Relaxed crystal structures

K3NbTe3Se (Pnma), relaxed in r2SCAN+rVV10:
{"group": "Pnma", "cell": {"a": 10.249, "b": 11.458, "c": 9.994}, "sites": [["K", "8d", 0.0558, 0.0554, 0.2066], ["K", "4c", 0.3772, 0.25, 0.9173], ["Nb", "4c", 0.2945, 0.25, 0.4769], ["Te", "4c", 0.5273, 0.25, 0.5865], ["Se", "4c", 0.3133, 0.25, 0.2395], ["Te", "8d", 0.1694, 0.0619, 0.5496]]}

Rb3NbTe4 (Pnma), relaxed in r2SCAN+rVV10:
{"group": "Pnma", "cell": {"a": 10.544, "b": 12.026, "c": 10.499}, "sites": [["Rb", "8d", 0.0492, 0.0443, 0.2039], ["Rb", "4c", 0.3684, 0.25, 0.9005], ["Nb", "4c", 0.2868, 0.25, 0.4797], ["Te", "4c", 0.5165, 0.25, 0.5769], ["Te", "4c", 0.3033, 0.25, 0.2324], ["Te", "8d", 0.1671, 0.0703, 0.5497]]}

Rb3NbTe4 (Cmc21), relaxed in r2SCAN+rVV10:
{"group": "Cmc2_1", "cell": {"a": 11.959, "b": 12.962, "c": 8.687}, "sites": [["Rb", "8b", 0.2191, 0.9664, 0], ["Rb", "4a", 0, 0.3031, 0.5089], ["Nb", "4a", 0, 0.2443, 0.0055], ["Te", "8b", 0.179, 0.2247, 0.8337], ["Te", "4a", 0, 0.4265, 0.1383], ["Te", "4a", 0, 0.0987, 0.2163]]}

Rb3NbTe4 (P-421c), relaxed in r2SCAN+rVV10:
{"group": "P-42_1c", "cell": {"a": 8.676, "c": 8.947}, "sites": [["Rb", "4d", 0, 0.5, 0.0756], ["Rb", "2b", 0, 0, 0.5], ["Nb", "2a", 0, 0, 0], ["Te", "8e", 0.1985, 0.1493, 0.1677]]}
